Relaxed structures: I41/amd YSi2(103) on Cmm2 V2MoO8(100)

2 cells of YSi2(103) on 1 of V2MoO8(100), with [010] along [001]; the film is strained by +2.1% and +1.2% in the plane and −1.3% along its normal. The learned potential PET-MAD placed the film on the substrate, for up to three pairs of terminations. DFT then relaxed up to 6 Å on each side of the interface, with the rest of the substrate held and the rest of the film rigid, and the same atoms of each slab alone.

The strained slab of I41/amd YSi2(103) alone (32 Si and 16 Y atoms), relaxed in r2SCAN+rVV10:
48
Lattice="3.9991 0 0 0 19.1983 0 0 0 25.6" pbc="T T F"
Si 3.886 1.059 7.229
Si 1.886 10.658 7.229
Si 3.886 5.242 7.745
Si 1.887 14.842 7.744
Y 3.886 8.565 8.062
Y 1.887 18.163 8.062
Si 1.887 6.258 8.51
Si 3.887 15.856 8.511
Y 1.886 2.94 8.654
Y 3.886 12.539 8.654
Si 3.887 0.672 9.473
Si 1.887 10.271 9.473
Si 1.887 7.958 10.161
Si 3.886 17.558 10.161
Si 3.886 2.53 10.923
Y 3.886 5.754 10.934
Si 1.886 12.129 10.923
Y 1.887 15.353 10.934
Y 1.888 0.259 11.729
Si 1.886 3.542 11.679
Y 3.887 9.857 11.728
Si 3.885 13.141 11.679
Si 1.889 7.644 12.464
Si 3.889 17.243 12.464
Si 1.887 5.376 13.167
Si 3.886 14.975 13.167
Y 3.884 3.094 13.89
Y 1.884 12.694 13.89
Si 1.888 9.467 13.951
Si 3.887 19.067 13.951
Si 1.887 0.859 14.654
Y 3.886 7.241 14.681
Si 3.886 10.458 14.654
Y 1.887 16.84 14.681
Si 1.888 4.968 15.434
Si 3.888 14.568 15.434
Si 1.882 2.659 16.155
Si 3.882 12.259 16.155
Y 3.879 0.417 16.995
Y 1.879 10.016 16.995
Si 1.886 6.701 17.063
Si 3.886 16.301 17.063
Y 3.884 4.394 17.574
Y 1.885 13.993 17.574
Si 3.886 7.722 17.826
Si 1.886 17.321 17.826
Si 1.883 2.314 18.416
Si 3.882 11.913 18.416
